Relaxed surfaces of La3Se3S10Hf5In (C2/m)

Miller indices refer to the conventional cell with roughly a = 6.2 Å, b = 17.9 Å, c = 19.5 Å, beta = 95.5°. A slab's termination, or an adsorbate's site, needn't be the most stable one. Unless it was free, the lattice is the bulk crystal's, which may come from another functional.

A (15-1) slab (40 Hf, 8 In, 24 La, 80 S and 24 Se atoms), relaxed in r2SCAN with the first 74 atoms held:
176
Lattice="17.8163 0 0 -3.5486 19.5583 0 0 0 29.4603" pbc="T T F"
La 12.595 2.506 12.017
In -1.683 10.442 12.028
S 7.198 16.016 12.335
S 14.363 15.972 12.343
Se 9.138 19.041 12.324
Hf 1.791 6.517 12.358
Hf 8.937 6.521 12.391
Hf 12.431 6.514 12.41
Hf 15.995 6.514 12.41
Hf 5.384 6.575 12.357
S 3.679 15.939 12.361
S 0.109 16.023 12.399
S 10.815 15.974 12.369
Se 5.868 1.862 12.574
La 2.177 18.342 12.984
La 16.783 2.62 13.084
S -0.002 8.105 13.232
S 3.573 8.067 13.258
S 7.15 8.11 13.275
S 10.681 8.126 13.283
S 14.227 8.123 13.253
Se 13.292 19.148 13.333
Se 9.987 2.045 13.632
S -1.688 13.084 13.69
S 1.889 13.126 13.706
S 5.464 13.088 13.733
S 9.051 13.07 13.712
S 12.597 13.067 13.682
La 6.496 18.573 13.88
La 3.285 2.851 13.981
Se -0.407 19.331 14.391
Se 14.14 2.153 14.641
S 5.353 5.17 14.566
S 8.915 5.222 14.622
S 12.463 5.219 14.596
S 16.08 5.177 14.63
S 1.783 5.254 14.604
Hf 0.078 14.619 14.608
Hf 3.671 14.676 14.607
Hf 7.283 14.679 14.555
Hf 10.847 14.68 14.555
Hf 14.341 14.673 14.574
In 7.145 10.751 14.937
La 10.683 18.687 14.947
La 7.271 2.833 15.098
In 10.809 10.769 15.109
Hf 14.283 6.844 15.439
Hf 0.06 6.902 15.437
S -1.646 16.266 15.441
S 1.873 16.343 15.415
S 5.491 16.301 15.449
S 9.039 16.299 15.423
Se 3.814 19.368 15.404
Hf 3.613 6.847 15.471
Hf 7.107 6.841 15.49
Hf 10.67 6.841 15.49
S 12.601 16.35 15.48
Se 0.544 2.189 15.654
La -3.147 18.669 16.065
La 11.458 2.947 16.165
S 12.49 8.432 16.313
S 16.065 8.394 16.339
S 8.902 8.45 16.333
S 1.825 8.437 16.355
S 5.357 8.453 16.364
Se 7.967 19.475 16.414
Se 4.662 2.372 16.712
S 0.139 13.415 16.813
S 3.727 13.397 16.792
S 7.273 13.394 16.762
S 10.804 13.411 16.771
S 14.381 13.453 16.787
La 1.171 18.9 16.961
La 15.777 3.178 17.061
S 12.521 4.748 7.992
La 13.663 2.096 8.249
S 16.003 4.292 8.334
S 5.278 4.33 8.434
Se 10.031 18.641 8.41
S 1.819 4.207 8.563
S 8.866 4.219 8.57
La -0.035 2.106 9.201
Se 14.331 18.75 9.31
Hf 10.671 5.735 9.435
Se 11.139 1.567 9.537
Hf 7.082 5.707 9.513
Hf -0.033 5.801 9.47
Hf 3.501 5.819 9.545
Hf 14.295 5.807 9.502
S 8.908 7.418 9.928
S 1.725 7.56 9.945
S 5.341 7.486 9.957
S 12.452 7.463 10.016
S 16.017 7.544 9.991
S 7.252 13.729 10.035
La 7.601 18.219 10.052
La 4.15 2.254 10.163
S 0.082 13.195 10.319
Se 0.716 18.927 10.334
S 14.353 13.024 10.416
S 10.832 13.116 10.353
S 3.643 13.162 10.354
Se 15.238 1.698 10.677
La 11.821 18.296 10.769
La 8.684 2.434 10.991
In 12.435 10.814 11.246
Se 4.988 19.001 11.263
S 10.675 4.727 11.627
S -0.008 4.83 11.632
In 1.912 10.105 11.643
Hf -1.694 14.274 11.604
Hf 1.865 14.279 11.592
Hf 5.43 14.253 11.589
Hf 9.056 14.296 11.606
Hf 12.6 14.29 11.631
Se 1.587 1.855 11.656
S 3.585 4.762 11.699
S 7.128 4.802 11.733
S 14.274 4.799 11.705
La -1.805 18.419 11.789
Se 15.72 0.104 17.451
Hf -1.677 15.023 17.636
Hf 1.921 15.019 17.552
Hf 5.497 15.022 17.576
Hf 9.005 15.004 17.581
Hf 12.561 14.993 17.588
Se 8.803 2.439 17.711
S 0.043 5.569 17.758
S 7.152 5.563 17.799
S 10.73 5.579 17.762
S 14.288 5.636 17.778
S 3.561 5.581 17.854
La 5.308 19.06 18.092
S 10.814 16.747 18.214
S 3.622 16.781 18.162
S 7.287 16.854 18.203
La 1.93 3.11 18.304
S 14.351 16.777 18.322
Se 2.152 0.126 18.425
Hf 5.368 7.261 18.447
In 1.919 11.541 18.36
S 0.122 16.688 18.392
Hf 8.944 7.297 18.453
Hf 12.472 7.314 18.463
Hf 16.082 7.314 18.496
Hf 1.824 7.351 18.496
Se 13.132 2.505 18.573
In 5.498 10.678 18.943
La 9.498 19.232 18.899
La 6.126 3.126 19.063
In 14.234 11.555 19.089
Se 6.267 0.254 19.438
Se 17.263 2.591 19.739
S 7.123 8.413 19.745
S 10.703 8.367 19.745
S 14.285 8.404 19.736
S 3.633 8.512 19.706
S 0.041 8.369 19.792
La 13.888 19.275 19.927
S 1.974 14.085 20.001
S 12.547 14.075 20.05
S -1.675 13.95 20.091
S 5.466 14.329 20.128
S 8.954 14.284 20.108
Hf 3.66 16.012 20.437
Hf 0.084 15.681 20.542
Hf 14.4 15.727 20.47
Hf 10.818 15.911 20.452
Hf 7.22 16.128 20.46
Se 3.748 2.772 20.726
La 0.293 19.389 20.916
S 5.397 17.706 21.07
S 9.097 17.576 21.303
S -1.715 17.352 21.413
S 12.643 17.206 21.599
S 1.788 17.005 21.83

A (150) slab (40 Hf, 8 In, 24 La, 80 S and 24 Se atoms), relaxed in r2SCAN with the first 74 atoms held:
176
Lattice="17.8163 0 0 1.7758 19.4764 0 0 0 28.6362" pbc="T T F"
S 10.677 3.88 11.939
Se 14.462 17.931 11.92
S 3.589 3.877 12.004
S 14.239 3.922 12.003
S 17.788 3.923 11.977
S 7.108 3.957 11.991
La 12.595 1.489 12.095
S 3.637 11.832 12.327
S 14.376 11.816 12.346
S 17.921 11.817 12.315
S 7.213 11.872 12.349
S 10.788 11.83 12.369
Se 5.868 0.765 12.543
La 7.501 17.137 12.461
Se 18.616 17.877 12.933
Hf 1.791 5.395 13.066
Hf 8.937 5.393 13.099
Hf 12.431 5.383 13.116
Hf 15.995 5.383 13.117
Hf 5.384 5.452 13.074
La 16.783 1.432 13.167
In 12.469 9.332 13.188
In 16.133 9.323 13.361
Hf 12.608 13.272 13.433
Hf 16.171 13.271 13.433
La 11.82 17.223 13.383
Hf 5.402 13.203 13.475
Hf 1.849 13.262 13.45
Hf 8.995 13.26 13.483
Se 9.987 0.778 13.616
Se 4.918 17.89 14.006
La 3.285 1.518 14.088
S 3.573 6.783 14.2
S 7.15 6.822 14.223
S 10.681 6.838 14.234
S 14.227 6.839 14.204
S 17.815 6.825 14.18
S 14.363 14.733 14.547
S 7.198 14.778 14.545
La 16.007 17.166 14.454
Se 14.14 0.724 14.63
S 3.679 14.698 14.559
S 10.815 14.731 14.572
S 17.925 14.775 14.61
S 5.353 3.716 15.033
Se 9.138 17.766 15.013
S 16.08 3.712 15.097
S 1.783 3.792 15.084
S 8.915 3.758 15.096
S 12.463 3.759 15.071
La 7.271 1.324 15.189
S 1.889 11.708 15.443
S 9.051 11.651 15.439
S 12.597 11.653 15.409
S 16.128 11.668 15.42
S 5.464 11.666 15.462
Se 0.544 0.6 15.636
La 2.177 16.972 15.555
Se 13.292 17.712 16.026
Hf 3.613 5.229 16.192
Hf 7.107 5.219 16.21
Hf 10.67 5.219 16.21
Hf 14.283 5.231 16.159
Hf 17.876 5.288 16.167
La 11.458 1.267 16.26
In 7.145 9.168 16.282
In 10.809 9.159 16.454
Hf 7.283 13.107 16.526
Hf 10.847 13.107 16.526
Hf 14.341 13.097 16.544
La 6.496 17.059 16.476
Hf 17.894 13.039 16.569
Hf 3.671 13.096 16.577
Se 4.662 0.614 16.71
Se 15.362 18.279 7.992
La 13.668 1.822 8.318
S 12.496 4.505 8.424
S 15.965 3.955 8.709
S 1.781 3.878 8.847
S 5.276 3.982 8.774
S 12.598 12.991 8.826
S 8.893 3.901 8.891
Se 1.851 18.251 8.886
S 5.371 12.443 8.978
S 16.168 12.351 9.042
S 8.993 12.451 9.015
S 1.886 12.22 9.075
La 17.773 1.669 9.281
Se 11.137 1.055 9.493
In 3.883 10.092 9.545
La 12.928 17.583 9.534
In 17.716 10.058 9.581
Se 6.057 18.191 9.93
Hf 7.103 5.231 9.996
Hf 10.674 5.295 10.005
Hf 17.749 5.277 10.036
Hf 3.498 5.277 10.079
Hf 14.253 5.327 10.066
La 4.204 1.589 10.215
La 17.168 17.526 10.243
Hf 7.206 13.3 10.415
Hf 10.772 13.316 10.422
Hf 17.947 13.345 10.477
Hf 3.618 13.369 10.48
Hf 14.389 13.362 10.457
Se 15.234 0.985 10.649
S 5.328 6.831 10.844
S 8.897 6.816 10.837
S 1.711 6.861 10.836
S 16.011 6.891 10.905
Se 10.324 18.131 10.866
S 12.449 6.863 10.959
La 8.703 1.673 11.069
S 1.873 14.964 11.313
La 3.532 17.454 11.266
S 5.452 14.934 11.413
S 9.005 14.869 11.373
S 16.157 14.931 11.358
S 12.541 14.996 11.421
Se 1.619 0.962 11.617
Se 17.489 17.695 17.107
S 8.917 6.733 17.308
S 12.49 6.709 17.309
S 16.045 6.732 17.287
S 1.806 6.769 17.281
S 5.377 6.792 17.261
La 15.713 1.244 17.368
S 16.158 14.708 17.404
S 8.967 14.769 17.352
S 12.625 14.838 17.41
S 1.873 14.728 17.508
S 5.462 14.644 17.56
La 10.637 17.036 17.628
Se 8.804 0.532 17.705
Se 3.931 17.606 18.046
S 3.598 3.6 18.33
S 7.142 3.636 18.301
S 10.738 3.645 18.255
S 17.828 3.631 18.264
S 14.291 3.698 18.269
La 1.938 1.107 18.372
La 14.801 17.028 18.448
Se 13.091 0.418 18.621
S 3.696 11.704 18.842
S 7.326 11.824 18.769
S 17.867 11.812 18.829
S 10.81 12.027 18.908
S 14.291 11.994 18.898
La 6.126 1.017 19.143
Hf 1.85 5.232 19.128
Hf 5.331 5.258 19.11
Se 8.045 17.59 19.062
Hf 8.937 5.236 19.206
Hf 16.07 5.296 19.219
Hf 12.491 5.262 19.259
Hf 5.458 13.323 19.539
Hf 1.916 13.354 19.477
Hf 16.148 13.555 19.505
Hf 9.007 13.655 19.481
Hf 12.552 13.766 19.528
La 19.224 16.932 19.475
Se 17.292 0.331 19.787
In 1.563 8.531 19.998
In 5.627 8.495 20.149
S 10.739 15.237 20.37
S 3.585 6.392 20.514
La 5.622 16.95 20.458
S 7.087 6.152 20.626
S 17.925 6.184 20.618
S 14.423 15.067 20.594
Se 3.746 0.401 20.726
S 10.684 6.023 20.689
S 14.307 6.064 20.674
S 3.629 14.834 20.655
S 17.992 14.65 20.832
S 7.141 14.463 21.008

A (100) slab (40 Hf, 8 In, 24 La, 80 S and 24 Se atoms), relaxed in r2SCAN with the first 90 atoms held:
176
Lattice="17.9184 0 0 0 19.5572 0 0 0 30.3524" pbc="T T F"
In 3.484 10.749 12.113
In 14.435 10.749 12.113
Hf 3.583 6.813 12.426
Hf 14.335 6.813 12.426
Hf 7.148 6.829 12.494
Hf 10.77 6.829 12.494
Hf 0 6.889 12.511
S 1.754 16.341 12.596
S 5.361 16.3 12.632
S 8.959 16.266 12.633
S 12.558 16.3 12.632
S 16.164 16.341 12.596
S 1.817 8.414 13.341
S 5.358 8.426 13.307
S 8.959 8.373 13.344
S 12.561 8.426 13.307
S 16.102 8.414 13.341
La 2.963 2.95 13.388
La 14.955 2.95 13.388
Se 5.963 2.329 13.496
Se 11.956 2.329 13.496
Se 0 2.265 13.562
La 8.959 3.104 13.565
Se 8.959 0 13.727
La 0 18.718 13.724
Se 2.997 19.493 13.793
Se 14.922 19.493 13.793
S 0 13.449 13.946
S 7.143 13.408 13.949
S 10.776 13.408 13.949
La 5.996 18.872 13.901
La 11.922 18.872 13.901
S 3.601 13.396 13.983
S 14.317 13.396 13.983
S 3.599 5.522 14.657
S 7.205 5.481 14.694
S 10.713 5.481 14.694
S 14.32 5.522 14.657
S 0 5.556 14.656
Hf 8.959 14.933 14.779
Hf 1.811 14.993 14.796
Hf 16.107 14.993 14.796
Hf 5.376 15.009 14.863
Hf 12.543 15.009 14.863
In 5.476 11.073 15.176
In 12.443 11.073 15.176
Hf 5.376 7.137 15.489
Hf 12.543 7.137 15.489
Hf 1.811 7.153 15.557
Hf 8.959 7.212 15.574
Hf 16.107 7.153 15.557
S 0 16.589 15.696
S 3.599 16.623 15.695
S 14.32 16.623 15.695
S 7.205 16.665 15.659
S 10.713 16.665 15.659
S 0 8.697 16.407
S 3.601 8.75 16.37
S 7.143 8.738 16.404
S 10.776 8.738 16.404
S 14.317 8.75 16.37
La 5.996 3.273 16.451
La 11.922 3.273 16.451
Se 8.959 2.589 16.625
Se 2.997 2.652 16.559
Se 14.922 2.652 16.559
La 0 3.428 16.628
Se 0 0.323 16.79
La 8.959 19.041 16.787
Se 5.963 0.259 16.856
Se 11.956 0.259 16.856
S 1.817 13.731 17.012
S 5.358 13.719 17.046
S 12.561 13.719 17.046
S 16.102 13.731 17.012
S 8.959 13.772 17.009
La 2.963 19.196 16.964
La 14.955 19.196 16.964
S 5.361 5.846 17.72
S 12.558 5.846 17.72
S 8.959 5.88 17.719
S 1.754 5.804 17.757
S 16.164 5.804 17.757
Hf 0 15.257 17.842
Hf 3.583 15.332 17.926
Hf 7.148 15.316 17.859
Hf 10.77 15.316 17.859
Hf 14.335 15.332 17.926
In 3.484 11.396 18.239
In 14.435 11.396 18.239
S 7.17 13.428 7.426
S 14.233 13.441 7.447
S 3.619 13.523 7.357
S 17.903 13.126 7.528
S 10.846 13.396 7.483
In 12.601 11.26 7.993
Hf 1.767 14.258 8.743
Hf 8.946 14.339 8.783
Hf 16.174 14.253 8.783
Hf 5.39 14.416 8.764
Hf 12.524 14.583 8.886
S 0.006 15.922 9.468
S 3.542 16.071 9.545
S 7.215 16.086 9.548
S 10.651 16.143 9.534
S 14.432 16.108 9.526
Se 8.957 2.012 10.533
Se 3.026 2.111 10.473
Se 14.894 2.12 10.469
La 6.02 2.659 10.649
La 11.896 2.655 10.649
La 0.002 2.875 10.745
Se 0.003 19.387 10.739
S 5.347 13.137 10.833
S 8.957 13.111 10.848
S 12.569 13.131 10.823
La 8.951 18.452 10.798
Se 5.967 19.273 10.817
Se 11.951 19.272 10.817
S 1.816 13.085 10.87
S 16.113 13.063 10.883
La 2.989 18.632 10.95
La 14.939 18.658 10.959
S 12.532 5.648 11.105
S 5.384 5.653 11.102
S 1.751 5.384 11.414
S 16.172 5.386 11.41
S 8.956 5.485 11.391
Hf 7.164 14.702 11.808
Hf 10.779 14.711 11.801
Hf 17.904 14.684 11.796
Hf 3.558 14.73 11.859
Hf 14.355 14.726 11.852
Hf 3.563 7.419 18.5
Hf 10.755 7.444 18.545
Hf 14.361 7.416 18.494
Hf 7.139 7.434 18.551
Hf 0.015 7.462 18.556
S 1.746 16.76 18.942
S 16.168 16.761 18.939
S 8.963 16.66 18.962
S 5.386 16.498 19.247
S 12.534 16.493 19.25
La 2.98 3.488 19.393
La 14.929 3.513 19.403
Se 5.967 2.873 19.536
Se 11.952 2.873 19.535
S 5.349 9.014 19.529
S 8.961 9.034 19.504
S 12.571 9.009 19.52
S 1.806 9.083 19.47
S 16.102 9.061 19.483
Se 17.915 2.758 19.613
La 8.967 3.694 19.554
La 17.917 19.27 19.608
La 6.023 19.49 19.704
La 11.898 19.486 19.704
Se 8.961 0.576 19.819
Se 3.025 0.468 19.884
Se 14.892 0.477 19.88
S 3.487 6.038 20.826
S 7.267 6.003 20.819
S 10.703 6.06 20.805
S 14.376 6.075 20.807
S 17.913 6.223 20.884
Hf 5.395 7.562 21.466
Hf 12.529 7.729 21.589
Hf 8.973 7.807 21.569
Hf 1.744 7.893 21.569
Hf 16.152 7.887 21.61
In 5.317 10.885 22.359
S 0.016 9.02 22.824
S 3.685 8.704 22.905
S 7.073 8.749 22.869
S 10.748 8.717 22.926
S 14.299 8.623 22.996

A (150) slab (40 Hf, 8 In, 24 La, 80 S and 24 Se atoms), relaxed in r2SCAN with the first 62 atoms held:
176
Lattice="17.8163 0 0 1.7758 19.4764 0 0 0 27.6296" pbc="T T F"
Se 7.712 0.272 11.536
Se 2.643 17.384 11.927
Hf 3.634 4.902 12.06
Hf 10.78 4.9 12.093
Hf 14.274 4.891 12.11
Hf 17.838 4.89 12.11
Hf 7.227 4.959 12.067
La 0.809 0.939 12.16
In 14.312 8.839 12.182
In 17.976 8.83 12.355
Hf 3.692 12.769 12.444
Hf 14.451 12.779 12.426
Hf 18.014 12.779 12.427
La 13.663 16.73 12.376
Hf 7.245 12.71 12.469
Hf 10.838 12.767 12.477
Se 11.83 0.285 12.61
Se 6.761 17.397 13
La 5.128 1.025 13.082
S 1.841 6.332 13.174
S 5.416 6.29 13.193
S 8.993 6.33 13.216
S 12.524 6.345 13.227
S 16.07 6.346 13.197
La 17.85 16.673 13.448
S 16.206 14.24 13.54
S 9.041 14.285 13.539
Se 15.983 0.231 13.623
S 5.522 14.205 13.552
S 12.658 14.239 13.566
S 1.952 14.282 13.604
S 7.196 3.223 14.026
Se 10.981 17.273 14.006
S 17.924 3.219 14.091
S 3.626 3.299 14.077
S 10.758 3.265 14.09
S 14.306 3.266 14.064
La 9.114 0.831 14.182
S 3.732 11.215 14.436
S 10.895 11.158 14.433
S 14.44 11.16 14.402
S 17.972 11.175 14.413
S 7.307 11.173 14.456
La 4.02 16.479 14.548
Se 2.387 0.108 14.63
Se 15.135 17.219 15.02
Hf 5.456 4.736 15.186
Hf 8.95 4.726 15.203
Hf 12.514 4.726 15.204
Hf 16.126 4.738 15.153
Hf 1.903 4.795 15.161
La 13.301 0.775 15.253
In 8.988 8.675 15.275
In 12.652 8.666 15.448
Hf 9.126 12.614 15.519
Hf 12.69 12.614 15.52
Hf 16.184 12.605 15.537
La 8.339 16.566 15.469
Hf 1.921 12.546 15.562
Hf 5.514 12.603 15.57
Se 6.505 0.121 15.703
Se 19.253 17.233 16.093
S 14.363 3.837 7.553
S 17.966 3.605 7.694
S 14.435 13.525 7.7
S 7.136 3.358 7.833
S 10.743 3.211 7.944
Se 3.627 17.664 7.879
S 3.664 3.237 7.963
S 7.207 11.808 8.016
S 17.942 11.95 8.017
S 10.903 11.997 7.989
S 3.698 11.619 8.109
La 1.687 1.13 8.2
Se 12.966 0.045 8.487
In 1.616 9.575 8.486
In 5.708 9.47 8.664
La 14.428 16.598 8.674
Se 7.862 17.657 8.871
Hf 12.562 4.589 9.015
Hf 8.975 4.529 9.105
Hf 1.856 4.745 9.112
Hf 16.095 4.676 9.057
La 5.972 1.054 9.214
Hf 5.382 4.657 9.171
Hf 9.047 12.706 9.408
Hf 12.612 13.001 9.385
Hf 16.232 13.068 9.436
Hf 1.961 12.771 9.517
Hf 5.445 12.773 9.499
La 19.101 16.987 9.456
Se 17.08 0.407 9.564
S 7.23 6.223 9.828
S 10.767 6.168 9.806
S 3.634 6.337 9.823
S 17.845 6.307 9.907
Se 11.998 17.496 9.942
La 10.61 1.016 9.976
S 14.296 6.246 9.954
S 3.709 14.41 10.297
La 5.373 16.901 10.25
S 7.295 14.361 10.371
S 10.788 14.35 10.384
S 18.049 14.434 10.418
Se 3.398 0.404 10.585
S 14.376 14.551 10.623
Se 16.33 17.34 10.925
La 14.434 0.853 10.963
S 12.546 3.231 11.023
S 1.821 3.36 11.045
S 5.433 3.27 11.131
S 16.097 3.311 11.067
S 8.995 3.293 11.15
S 12.66 11.373 11.239
S 16.188 11.367 11.227
S 5.495 11.233 11.347
S 9.081 11.269 11.337
S 1.92 11.218 11.358
La 9.321 16.716 11.358
La 17.643 0.788 16.271
S 17.883 6.236 16.293
S 3.653 6.272 16.282
S 7.228 6.287 16.271
S 10.777 6.137 16.403
S 14.304 6.131 16.391
S 3.715 14.235 16.499
S 17.97 14.212 16.479
S 7.327 14.145 16.584
S 10.868 14.194 16.562
S 14.419 14.274 16.607
Se 10.634 0.164 16.705
La 12.53 16.652 16.667
S 12.589 2.954 17.006
Se 5.75 17.101 17.045
S 8.915 3.071 17.212
S 16.177 3.155 17.245
S 1.853 3.143 17.258
S 5.439 3.095 17.332
La 3.775 0.603 17.379
Se 14.966 0.009 17.688
S 9.119 11.198 17.723
S 12.669 11.259 17.675
La 16.355 16.488 17.654
S 5.515 11.168 17.806
S 1.918 11.281 17.801
S 16.197 11.337 17.824
Hf 3.703 4.732 18.13
Hf 7.187 4.734 18.112
Se 9.884 17.097 18.065
La 7.863 0.517 18.174
Hf 10.732 4.437 18.193
Hf 14.353 4.504 18.245
Hf 17.917 4.799 18.221
La 3.176 16.45 18.415
Hf 3.766 12.847 18.458
Hf 7.292 12.76 18.518
Hf 17.989 12.976 18.525
Hf 10.869 12.828 18.573
Hf 14.402 12.916 18.615
Se 3.062 19.325 18.758
La 12.536 0.906 18.955
In 3.44 8.035 18.966
In 7.532 7.93 19.143
Se 13.998 17.46 19.142
La 7.461 16.375 19.43
S 5.45 5.886 19.52
S 16.062 5.508 19.641
S 9.022 5.555 19.612
S 1.941 5.697 19.613
S 5.484 14.268 19.666
S 16.221 14.293 19.685
S 2.012 14.147 19.796
Se 7.297 19.317 19.75
S 12.53 3.979 19.929
S 8.998 13.9 19.935
S 12.601 13.668 20.077

A (110) slab (20 Hf, 4 In, 12 La, 40 S and 12 Se atoms), relaxed in r2SCAN with the first 34 atoms held:
88
Lattice="9.4738 0 0 0.6679 19.5458 0 0 0 28.2166" pbc="T T F"
Se 3.128 0.281 11.83
Hf 0.686 4.852 12.073
S 8.116 3.264 12.234
In 0.624 8.792 12.337
S 2.757 14.273 12.453
Se 6.625 17.4 12.581
La 6.011 0.958 12.734
Hf 0.752 12.726 12.666
S 6.119 6.227 12.944
S 8.205 11.193 12.959
Hf 4.079 4.752 13.163
S 2.042 3.19 13.435
La 9.46 16.618 13.375
S 6.159 14.122 13.616
Se 8.796 0.087 13.769
Hf 4.101 12.595 13.882
S 9.515 6.164 14.144
S 2.09 11.066 14.072
Hf 7.504 4.635 14.334
Se 2.809 17.142 14.448
S 5.446 3.107 14.6
La 2.145 0.612 14.842
S 9.563 14.04 14.781
Hf 7.526 12.478 15.054
S 3.401 6.037 15.257
S 5.486 11.003 15.273
La 5.594 16.271 15.482
Hf 1.379 4.504 15.551
Se 5.648 19.376 15.635
S 8.848 2.957 15.763
In 1.507 8.438 15.88
S 3.489 13.966 15.983
Hf 1.446 12.378 16.144
Se 8.477 16.949 16.386
S 8.09 14.766 7.758
S 4.25 12.055 8.047
Hf 6.29 13.276 8.447
Se 4.848 17.859 8.707
S 5.44 5.728 8.937
S 2.071 14.748 8.978
La 4.197 1.109 9.3
Hf 9.572 13.429 9.443
In 3.867 9.665 9.537
S 7.659 11.651 9.477
S 1.724 3.21 9.68
Se 7.014 0.537 9.827
La 7.532 16.961 9.768
Hf 3.527 4.831 10.086
Hf 3.352 13.085 10.264
S 5.504 14.609 10.289
S 8.872 6.211 10.426
S 1.414 11.513 10.455
Se 0.883 17.672 10.668
Hf 6.802 5.073 10.93
La 0.241 1.066 11.099
S 4.942 3.23 11.216
La 3.672 16.847 11.254
S 8.77 14.529 11.431
S 2.677 6.387 11.736
S 4.741 11.353 11.718
Hf 6.817 12.764 11.706
Hf 4.788 4.466 16.51
S 6.864 5.877 16.499
S 8.928 10.842 16.48
S 2.835 2.701 16.786
La 7.933 0.383 16.963
S 6.663 13.999 17.001
La 1.891 16.164 17.117
Hf 4.803 12.156 17.287
Se 1.916 19.104 17.549
S 0.717 5.717 17.761
S 2.733 11.019 17.791
S 6.101 2.621 17.928
Hf 8.253 4.145 17.952
Hf 8.079 12.398 18.131
La 4.073 0.269 18.448
Se 4.591 16.692 18.389
S 9.881 14.019 18.536
S 3.947 5.579 18.74
In 7.738 7.565 18.68
Hf 2.033 3.801 18.774
La 7.408 16.12 18.916
S 9.534 2.481 19.239
S 6.166 11.501 19.279
Se 7.425 18.917 19.51
Hf 5.315 3.954 19.77
S 7.355 5.174 20.17
S 3.515 2.464 20.459

A (111) slab (20 Hf, 4 In, 12 La, 40 S and 12 Se atoms), relaxed in r2SCAN with the first 34 atoms held:
88
Lattice="9.4738 0 0 2.6705 20.943 0 0 0 26.4967" pbc="T T F"
Hf 4.101 8.957 11.428
Se 6.625 13.934 11.507
Se 3.796 16.474 11.457
S 6.159 10.498 11.595
S 5.466 19.652 11.612
Hf 4.798 0.382 11.818
S 6.836 1.836 12.031
La 9.46 12.963 12.054
In 1.507 4.409 12.197
S 5.486 7.042 12.323
Hf 7.526 8.52 12.522
La 6.679 16.875 12.514
S 9.563 10.097 12.692
S 8.784 19.229 12.671
Hf 10.827 20.799 12.956
S 0.701 1.412 13.135
Se 2.809 13.17 13.23
Se 9.464 15.751 13.267
S 8.902 6.566 13.362
Hf 1.446 8.123 13.541
S 3.489 9.693 13.825
S 2.71 18.825 13.805
La 5.594 12.047 13.983
Hf 4.747 20.401 13.975
S 4.117 0.937 14.174
In 8.096 3.569 14.3
La 2.813 15.959 14.443
S 2.766 6.143 14.466
Hf 4.805 7.597 14.679
S 6.807 9.27 14.885
S 6.114 18.423 14.902
Se 8.477 12.448 15.039
Se 5.648 14.988 14.989
Hf 8.172 19.965 15.069
S 1.48 9.088 7.834
Se 4.923 15.426 7.944
S 6.13 2.491 8.049
S 5.417 11.752 8.177
S 4.853 20.871 8.236
Hf 3.582 10.09 8.476
In 0.947 6.384 8.669
Hf 4.211 1.21 8.752
La 7.507 14.143 8.77
S 4.973 8.247 9.025
La 5.091 18.097 9.158
Hf 6.848 9.93 9.427
S 8.783 11.512 9.426
S 8.276 20.413 9.537
Se 10.439 14.621 9.637
Hf 7.482 1.268 9.745
S 9.519 2.569 9.716
Se 7.728 17.026 9.672
S 8.231 7.926 10.043
La 3.795 13.794 10.178
Hf 10.204 9.498 10.286
S 11.488 20.102 10.432
S 2.771 11.034 10.548
Hf 1.321 0.696 10.722
S 3.402 2.245 10.784
La 10.383 17.35 10.982
S 2.074 7.447 11.163
S 7.529 0.532 15.333
La 1.89 11.572 15.515
S 6.201 5.734 15.712
Hf 8.282 7.283 15.775
S 9.502 17.888 15.948
S 10.259 8.82 16.064
Hf 11.543 19.424 16.211
La 8.478 15.128 16.319
S 1.371 0.053 16.453
S 9.558 5.41 16.781
Hf 2.12 6.711 16.751
Se 4.546 11.896 16.825
Se 1.834 14.301 16.86
S 3.997 8.508 16.96
S 3.49 17.409 17.071
Hf 5.425 18.992 17.069
La 7.182 10.824 17.338
S 7.3 20.675 17.472
Hf 5.391 6.769 17.744
La 4.766 14.779 17.727
In 8.655 1.595 17.828
Hf 8.691 18.832 18.021
S 7.42 8.051 18.26
S 6.856 17.17 18.32
S 3.473 5.488 18.448
Se 7.35 13.496 18.553
S 10.793 19.834 18.662
